Relaxed structures from a DFT study of the aqueous equilibrium [Pt(H2O)4]²⁺ + C3H4N2 ⇌ [Pt(C3H4N2)(H2O)3]²⁺ + H2O; ligand, in any protonation state: imidazole

They can include metastable forms and fragments. Learned potentials proposed many of the starting structures.

A dissolved species (3 C, 10 H, 2 N, 3 O and 1 Pt atoms, charge +2, singlet), relaxed in B3LYP-D4 in a continuum of water:
19
pbc="F F F"
Pt 0.762 -0.967 0.151
C -1.884 2.247 0.098
C -1.153 1.291 0.751
N -0.452 0.568 -0.201
C -0.751 1.071 -1.401
N -1.613 2.087 -1.242
H -2.558 3.015 0.467
H -1.074 1.072 1.812
H -0.367 0.724 -2.357
O -0.593 -1.842 1.406
O 2.134 -0.166 -1.137
O 2.057 -2.567 0.484
H -2.001 2.644 -2.002
H -0.599 -1.435 2.292
H -1.513 -1.801 1.083
H 2.892 -0.761 -1.292
H 2.513 0.672 -0.81
H 1.59 -3.412 0.617
H 2.609 -2.441 1.278

A dissolved species (3 C, 10 H, 2 N, 3 O and 1 Pt atoms, charge +2, singlet), relaxed in B3LYP-D4 in a continuum of water:
19
pbc="F F F"
Pt -0.127 0.434 -1.091
C -0.239 -0.937 2.838
C -0.834 -0.422 1.717
N 0.146 -0.266 0.75
C 1.305 -0.677 1.269
N 1.094 -1.085 2.53
H -0.643 -1.202 3.811
H -1.87 -0.153 1.535
H 2.268 -0.686 0.764
O 1.509 1.639 -0.87
O -1.757 -0.786 -1.29
O -0.375 1.198 -3.014
H 1.816 -1.449 3.152
H 1.742 2.105 -1.695
H 1.378 2.333 -0.196
H -1.516 -1.732 -1.311
H -2.26 -0.617 -2.109
H -1.144 1.792 -3.093
H -0.493 0.511 -3.696

A dissolved species (3 C, 10 H, 2 N, 3 O and 1 Pt atoms, charge +2, singlet), relaxed in B3LYP-D4 in a continuum of water:
19
pbc="F F F"
Pt 1.082 0.458 0.082
C -2.675 -1.114 -0.788
C -1.438 -0.658 -1.159
N -0.765 -0.275 -0.01
C -1.571 -0.494 1.031
N -2.73 -0.999 0.583
H -3.506 -1.5 -1.372
H -0.989 -0.575 -2.144
H -1.339 -0.299 2.075
O 1.704 -0.979 -1.233
O 3.006 1.248 0.219
O 0.439 1.884 1.4
H 2.601 -0.809 -1.577
H 3.69 0.57 0.372
H -0.178 2.52 0.991
H -3.52 -1.256 1.174
H 3.28 1.732 -0.581
H 1.174 2.413 1.763
H 1.734 -1.866 -0.828

A dissolved species with 12 outer waters (3 C, 34 H, 2 N, 15 O and 1 Pt atoms, charge +2, singlet), relaxed in B3LYP-D4 in a continuum of water:
55
pbc="F F F"
Pt -0.594 -0.054 -0.223
C -4.308 -1.839 -0.87
C -3.135 -1.288 -1.318
N -2.394 -0.911 -0.212
C -3.1 -1.229 0.876
N -4.261 -1.791 0.504
H -5.158 -2.252 -1.406
H -2.775 -1.134 -2.33
H -2.793 -1.065 1.905
O -0.034 -1.27 -1.763
O 1.268 0.873 -0.194
O -1.19 1.23 1.26
H 0.47 -0.704 -2.425
H 2.012 0.295 -0.544
H -1.287 2.131 0.815
H -4.995 -2.132 1.155
H 1.2 1.651 -0.831
H -0.437 1.338 1.9
H 0.624 -1.958 -1.425
O 2.573 4.796 -1.158
H 3.491 4.514 -1.014
H 2.64 5.621 -1.665
O 0.822 2.792 -1.926
H -0.01 3.087 -1.498
H 1.462 3.524 -1.77
O 1.988 -5.484 -1.577
H 2.837 -5.666 -2.01
H 1.321 -5.721 -2.242
O 0.618 -2.611 1.747
H 1.173 -2.085 2.376
H -0.014 -1.959 1.393
O 1.742 -2.889 -0.719
H 1.426 -2.906 0.22
H 1.833 -3.824 -1.024
O 1.192 1.392 2.521
H 1.506 2.231 2.894
H 1.51 1.37 1.591
O 3.156 -0.646 -1.25
H 4.052 -0.602 -0.884
H 2.817 -1.556 -1.057
O 2.058 -1.052 3.499
H 1.812 -0.141 3.212
H 3.018 -1.103 3.374
O -6.294 -2.726 2.217
H -6.026 -3.478 2.769
H -6.61 -2.061 2.85
O 0.86 4.866 1.057
H 1.529 4.863 0.335
H 1.247 4.323 1.762
O 1.421 0.314 -3.329
H 2.238 0.089 -2.842
H 1.188 1.207 -3.003
O -1.195 3.508 -0.04
H -1.993 4.055 -0.088
H -0.5 4.067 0.404
